Relaxed structures from a DFT study of the reaction SiHCl3(g) → SiHCl2* + Cl* (dissociative adsorption) at the two atoms of one dimer (bare Si and bare Si) on otherwise H-covered Si(001)-2×1, with one Ga atom just under the site

They can include metastable forms and reference structures, such as a clean host or a free molecule. Learned potentials proposed many of the starting structures, and made any amorphous part.

A slab (Cl3GaH47Si112, net moment 1 μB), relaxed in r2SCAN+rVV10 with the first 64 atoms held:
163
Lattice="15.3748 0 0 0 15.3748 0 0 0 27.5" pbc="T T F"
H 1.922 0.789 6
H 5.766 0.789 6
H 9.609 0.789 6
H 13.453 0.789 6
H 1.922 3.055 6
H 5.766 3.055 6
H 9.609 3.055 6
H 13.453 3.055 6
H 1.922 4.633 6
H 5.766 4.633 6
H 9.609 4.633 6
H 13.453 4.633 6
H 1.922 6.899 6
H 5.766 6.899 6
H 9.609 6.899 6
H 13.453 6.899 6
H 1.922 8.476 6
H 5.766 8.476 6
H 9.609 8.476 6
H 13.453 8.476 6
H 1.922 10.742 6
H 5.766 10.742 6
H 9.609 10.742 6
H 13.453 10.742 6
H 1.922 12.32 6
H 5.766 12.32 6
H 9.609 12.32 6
H 13.453 12.32 6
H 1.922 14.586 6
H 5.766 14.586 6
H 9.609 14.586 6
H 13.453 14.586 6
Si 1.922 1.922 6.968
Si 5.766 1.922 6.968
Si 9.609 1.922 6.968
Si 13.453 1.922 6.968
Si 1.922 5.766 6.968
Si 5.766 5.766 6.968
Si 9.609 5.766 6.968
Si 13.453 5.766 6.968
Si 1.922 9.609 6.968
Si 5.766 9.609 6.968
Si 9.609 9.609 6.968
Si 13.453 9.609 6.968
Si 1.922 13.453 6.968
Si 5.766 13.453 6.968
Si 9.609 13.453 6.968
Si 13.453 13.453 6.968
Si 0 1.922 8.327
Si 3.844 1.922 8.327
Si 7.687 1.922 8.327
Si 11.531 1.922 8.327
Si 0 5.766 8.327
Si 3.844 5.766 8.327
Si 7.687 5.766 8.327
Si 11.531 5.766 8.327
Si 0 9.609 8.327
Si 3.844 9.609 8.327
Si 7.687 9.609 8.327
Si 11.531 9.609 8.327
Si 0 13.453 8.327
Si 3.844 13.453 8.327
Si 7.687 13.453 8.327
Si 11.531 13.453 8.327
Si 3.884 -0.001 9.688
Si 7.656 0.001 9.685
Si 11.567 -0.001 9.683
Si 3.862 3.836 9.677
Si 7.642 3.849 9.696
Si 15.331 3.84 9.679
Si 11.527 3.857 9.713
Si 3.878 7.687 9.681
Si 7.661 7.683 9.694
Si 11.572 7.685 9.681
Si 15.345 7.687 9.681
Si 3.878 11.531 9.678
Si 7.655 11.533 9.676
Si 11.582 11.533 9.672
Si 15.354 11.532 9.679
Si 15.35 15.373 9.681
Si 9.624 11.57 10.927
Si 9.612 0.021 10.955
Si 1.908 3.834 10.952
Si 9.564 3.902 11.026
Si 1.922 7.684 10.955
Si 9.629 7.699 10.965
Si 1.929 11.528 10.959
Si 1.928 15.372 10.96
Si 5.738 3.826 11.117
Si 13.445 3.834 11.123
Si 5.761 7.663 11.125
Si 13.46 7.678 11.125
Si 5.766 11.529 11.114
Si 13.47 11.533 11.115
Si 5.772 15.372 11.136
Si 13.462 15.367 11.117
Si 9.651 9.648 12.228
Si 1.926 1.918 12.276
Si 9.607 1.934 12.284
Si 1.89 5.757 12.262
Si 1.935 9.605 12.273
Si 1.931 13.449 12.275
Si 9.619 13.467 12.265
Si 9.596 5.866 12.401
Si 5.78 1.916 12.545
Si 13.464 1.906 12.518
Si 5.702 5.733 12.509
Si 13.473 5.752 12.526
Si 5.762 9.601 12.5
Si 13.492 9.611 12.507
Si 5.772 13.439 12.527
Si 13.468 13.447 12.521
Si 3.693 5.745 13.735
Si 7.81 9.613 13.699
Si 11.47 9.637 13.729
Si 0.112 1.912 13.767
Si 3.738 1.917 13.772
Si 7.818 1.85 13.797
Si 11.44 1.896 13.753
Si 11.481 5.711 13.795
Si 0.107 5.756 13.775
Si 0.127 9.606 13.772
Si 3.749 9.604 13.766
Si 0.119 13.446 13.768
Si 3.742 13.446 13.77
Si 7.809 13.398 13.76
Si 11.436 13.447 13.754
Ga 7.586 5.546 13.953
Si 8.529 7.575 14.566
Si 10.835 7.692 14.848
Si 0.709 3.832 14.994
Si 3.116 3.838 14.987
Si 10.87 3.785 15.019
Si 0.744 7.68 14.976
Si 3.145 7.67 14.966
Si 0.728 11.527 14.993
Si 3.137 11.524 14.989
Si 8.443 11.484 14.976
Si 10.845 11.527 14.98
Si 8.419 15.3 14.989
Si 0.722 15.367 14.989
Si 3.131 15.368 14.989
Si 10.826 15.354 14.983
Si 8.475 3.68 15.108
H 0.164 3.834 16.384
H 11.482 3.767 16.38
H 3.661 3.86 16.377
H 13.329 6.23 16.411
H 0.253 7.683 16.385
H 3.678 7.656 16.361
H 0.191 11.525 16.386
H 3.674 11.524 16.382
H 7.889 11.464 16.362
H 11.382 11.524 16.372
H 7.888 15.31 16.384
H 0.185 15.366 16.382
H 3.664 15.367 16.384
H 11.374 15.357 16.372
H 8.018 3.568 16.525
Cl 13.102 8.861 17.585
Si 13.093 6.829 17.731
Cl 11.287 6.227 18.442
Cl 14.554 6.234 19.009

A slab (Cl3GaH47Si112, net moment 1 μB), relaxed in r2SCAN+rVV10 with the first 64 atoms held:
163
Lattice="15.3748 0 0 0 15.3748 0 0 0 27.5" pbc="T T F"
H 1.922 0.789 6
H 5.766 0.789 6
H 9.609 0.789 6
H 13.453 0.789 6
H 1.922 3.055 6
H 5.766 3.055 6
H 9.609 3.055 6
H 13.453 3.055 6
H 1.922 4.633 6
H 5.766 4.633 6
H 9.609 4.633 6
H 13.453 4.633 6
H 1.922 6.899 6
H 5.766 6.899 6
H 9.609 6.899 6
H 13.453 6.899 6
H 1.922 8.476 6
H 5.766 8.476 6
H 9.609 8.476 6
H 13.453 8.476 6
H 1.922 10.742 6
H 5.766 10.742 6
H 9.609 10.742 6
H 13.453 10.742 6
H 1.922 12.32 6
H 5.766 12.32 6
H 9.609 12.32 6
H 13.453 12.32 6
H 1.922 14.586 6
H 5.766 14.586 6
H 9.609 14.586 6
H 13.453 14.586 6
Si 1.922 1.922 6.968
Si 5.766 1.922 6.968
Si 9.609 1.922 6.968
Si 13.453 1.922 6.968
Si 1.922 5.766 6.968
Si 5.766 5.766 6.968
Si 9.609 5.766 6.968
Si 13.453 5.766 6.968
Si 1.922 9.609 6.968
Si 5.766 9.609 6.968
Si 9.609 9.609 6.968
Si 13.453 9.609 6.968
Si 1.922 13.453 6.968
Si 5.766 13.453 6.968
Si 9.609 13.453 6.968
Si 13.453 13.453 6.968
Si 0 1.922 8.327
Si 3.844 1.922 8.327
Si 7.687 1.922 8.327
Si 11.531 1.922 8.327
Si 0 5.766 8.327
Si 3.844 5.766 8.327
Si 7.687 5.766 8.327
Si 11.531 5.766 8.327
Si 0 9.609 8.327
Si 3.844 9.609 8.327
Si 7.687 9.609 8.327
Si 11.531 9.609 8.327
Si 0 13.453 8.327
Si 3.844 13.453 8.327
Si 7.687 13.453 8.327
Si 11.531 13.453 8.327
Si 3.883 -0.001 9.687
Si 7.655 0.001 9.685
Si 11.567 -0.001 9.682
Si 3.863 3.836 9.677
Si 15.332 3.84 9.68
Si 7.643 3.851 9.698
Si 11.53 3.855 9.711
Si 3.878 7.687 9.681
Si 7.66 7.684 9.694
Si 11.571 7.686 9.681
Si 15.344 7.687 9.681
Si 3.879 11.531 9.679
Si 7.655 11.531 9.678
Si 11.581 11.533 9.672
Si 15.354 11.531 9.68
Si 15.35 15.373 9.681
Si 9.625 11.566 10.929
Si 9.613 0.023 10.954
Si 1.909 3.836 10.953
Si 9.57 3.899 11.026
Si 1.922 7.684 10.954
Si 9.628 7.696 10.964
Si 1.93 11.528 10.959
Si 1.928 15.372 10.959
Si 5.737 3.83 11.119
Si 13.444 3.833 11.121
Si 5.76 7.665 11.125
Si 13.458 7.678 11.124
Si 5.765 11.526 11.118
Si 13.467 11.533 11.114
Si 5.772 15.373 11.134
Si 13.462 15.368 11.116
Si 9.647 9.643 12.231
Si 1.927 1.918 12.275
Si 9.609 1.934 12.287
Si 1.888 5.759 12.263
Si 1.936 9.604 12.273
Si 1.931 13.449 12.274
Si 9.619 13.469 12.262
Si 9.592 5.861 12.398
Si 5.779 1.917 12.544
Si 13.462 1.907 12.519
Si 5.699 5.738 12.512
Si 13.471 5.75 12.524
Si 5.761 9.597 12.507
Si 13.487 9.61 12.508
Si 5.77 13.44 12.525
Si 13.469 13.448 12.519
Si 3.689 5.751 13.741
Si 7.812 9.608 13.705
Si 11.465 9.628 13.739
Si 11.436 13.451 13.749
Si 0.112 1.912 13.765
Si 3.739 1.918 13.771
Si 7.816 1.853 13.797
Si 11.44 1.897 13.759
Si 11.478 5.711 13.793
Si 0.103 5.757 13.773
Si 0.126 9.606 13.766
Si 3.745 9.6 13.773
Si 0.119 13.447 13.767
Si 3.742 13.447 13.77
Si 7.807 13.404 13.754
Ga 7.588 5.554 13.946
Si 8.537 7.571 14.578
Si 10.859 7.682 14.885
Si 0.709 3.832 14.989
Si 3.115 3.839 14.985
Si 10.862 3.789 15.019
Si 0.717 7.682 14.986
Si 3.125 7.671 14.979
Si 0.728 11.527 14.988
Si 3.136 11.524 14.989
Si 8.44 11.49 14.966
Si 10.843 11.532 14.972
Si 8.418 15.302 14.988
Si 0.722 15.368 14.988
Si 3.131 15.369 14.989
Si 10.825 15.354 14.985
Si 8.467 3.687 15.104
H 0.167 3.83 16.38
H 11.463 3.787 16.386
H 3.658 3.858 16.375
H 0.18 7.69 16.38
H 3.666 7.658 16.371
H 0.189 11.524 16.38
H 3.671 11.526 16.383
H 7.887 11.482 16.354
H 11.378 11.536 16.367
H 7.885 15.308 16.383
H 11.371 15.35 16.375
H 0.184 15.366 16.38
H 3.664 15.368 16.383
H 8.01 3.573 16.521
H 9.75 9.559 17.207
Cl 7.116 8.44 17.497
Si 8.869 9.116 18.294
Cl 9.761 7.6 19.303
Cl 8.488 10.664 19.544

A slab (Cl3GaH47Si112, net moment 1 μB), relaxed in r2SCAN+rVV10 with the first 64 atoms held:
163
Lattice="15.3748 0 0 0 15.3748 0 0 0 27.5" pbc="T T F"
H 1.922 0.789 6
H 5.766 0.789 6
H 9.609 0.789 6
H 13.453 0.789 6
H 1.922 3.055 6
H 5.766 3.055 6
H 9.609 3.055 6
H 13.453 3.055 6
H 1.922 4.633 6
H 5.766 4.633 6
H 9.609 4.633 6
H 13.453 4.633 6
H 1.922 6.899 6
H 5.766 6.899 6
H 9.609 6.899 6
H 13.453 6.899 6
H 1.922 8.476 6
H 5.766 8.476 6
H 9.609 8.476 6
H 13.453 8.476 6
H 1.922 10.742 6
H 5.766 10.742 6
H 9.609 10.742 6
H 13.453 10.742 6
H 1.922 12.32 6
H 5.766 12.32 6
H 9.609 12.32 6
H 13.453 12.32 6
H 1.922 14.586 6
H 5.766 14.586 6
H 9.609 14.586 6
H 13.453 14.586 6
Si 1.922 1.922 6.968
Si 5.766 1.922 6.968
Si 9.609 1.922 6.968
Si 13.453 1.922 6.968
Si 1.922 5.766 6.968
Si 5.766 5.766 6.968
Si 9.609 5.766 6.968
Si 13.453 5.766 6.968
Si 1.922 9.609 6.968
Si 5.766 9.609 6.968
Si 9.609 9.609 6.968
Si 13.453 9.609 6.968
Si 1.922 13.453 6.968
Si 5.766 13.453 6.968
Si 9.609 13.453 6.968
Si 13.453 13.453 6.968
Si 0 1.922 8.327
Si 3.844 1.922 8.327
Si 7.687 1.922 8.327
Si 11.531 1.922 8.327
Si 0 5.766 8.327
Si 3.844 5.766 8.327
Si 7.687 5.766 8.327
Si 11.531 5.766 8.327
Si 0 9.609 8.327
Si 3.844 9.609 8.327
Si 7.687 9.609 8.327
Si 11.531 9.609 8.327
Si 0 13.453 8.327
Si 3.844 13.453 8.327
Si 7.687 13.453 8.327
Si 11.531 13.453 8.327
Si 3.884 -0.001 9.687
Si 7.656 0.001 9.685
Si 11.567 -0.001 9.683
Si 15.349 -0.002 9.681
Si 3.862 3.836 9.677
Si 7.642 3.85 9.698
Si 15.331 3.84 9.68
Si 11.529 3.856 9.711
Si 3.878 7.687 9.681
Si 7.661 7.684 9.695
Si 11.572 7.685 9.681
Si 15.344 7.687 9.681
Si 3.878 11.531 9.679
Si 7.655 11.532 9.678
Si 11.581 11.533 9.672
Si 15.354 11.532 9.679
Si 9.624 11.568 10.927
Si 9.612 0.021 10.956
Si 1.908 3.836 10.953
Si 9.568 3.899 11.024
Si 1.922 7.684 10.954
Si 9.63 7.696 10.965
Si 1.93 11.528 10.959
Si 1.928 15.372 10.958
Si 5.737 3.829 11.119
Si 13.444 3.833 11.122
Si 5.761 7.664 11.125
Si 13.459 7.678 11.124
Si 5.765 11.527 11.117
Si 13.469 11.534 11.113
Si 5.772 15.371 11.135
Si 13.461 15.368 11.117
Si 9.651 9.645 12.229
Si 1.926 1.918 12.275
Si 9.609 1.934 12.286
Si 1.887 5.759 12.263
Si 1.936 9.604 12.272
Si 1.931 13.449 12.274
Si 9.617 13.467 12.265
Si 9.593 5.86 12.399
Si 5.779 1.916 12.543
Si 13.461 1.908 12.52
Si 5.699 5.738 12.512
Si 13.47 5.75 12.525
Si 5.76 9.598 12.504
Si 13.489 9.612 12.505
Si 5.772 13.439 12.528
Si 13.467 13.448 12.519
Si 3.688 5.751 13.74
Si 7.813 9.612 13.698
Si 11.47 9.632 13.734
Si 0.112 1.912 13.765
Si 3.738 1.917 13.771
Si 7.816 1.851 13.794
Si 11.439 1.899 13.761
Si 11.478 5.713 13.795
Si 0.103 5.757 13.773
Si 0.126 9.606 13.765
Si 3.744 9.6 13.772
Si 0.118 13.447 13.766
Si 3.742 13.447 13.77
Si 7.808 13.397 13.762
Si 11.435 13.448 13.75
Ga 7.586 5.551 13.951
Si 8.546 7.573 14.56
Si 10.864 7.688 14.879
Si 0.709 3.832 14.989
Si 3.115 3.838 14.985
Si 10.861 3.791 15.024
Si 0.716 7.682 14.986
Si 3.124 7.671 14.977
Si 0.726 11.527 14.987
Si 3.135 11.524 14.988
Si 8.444 11.482 14.978
Si 10.848 11.528 14.978
Si 8.418 15.301 14.988
Si 0.722 15.368 14.987
Si 3.13 15.369 14.989
Si 10.825 15.353 14.984
Si 8.466 3.682 15.107
H 0.167 3.83 16.381
H 11.461 3.787 16.391
H 3.658 3.859 16.375
H 0.18 7.691 16.379
H 3.666 7.658 16.369
H 0.188 11.524 16.38
H 3.669 11.525 16.382
H 7.887 11.455 16.363
H 11.395 11.538 16.366
H 7.886 15.313 16.384
H 0.184 15.366 16.38
H 3.663 15.368 16.383
H 11.371 15.35 16.374
H 8.005 3.558 16.521
H 7.846 8.275 16.829
Cl 9.206 6.18 18.245
Si 8.477 8.07 18.152
Cl 9.979 9.413 18.376
Cl 7.078 8.344 19.592
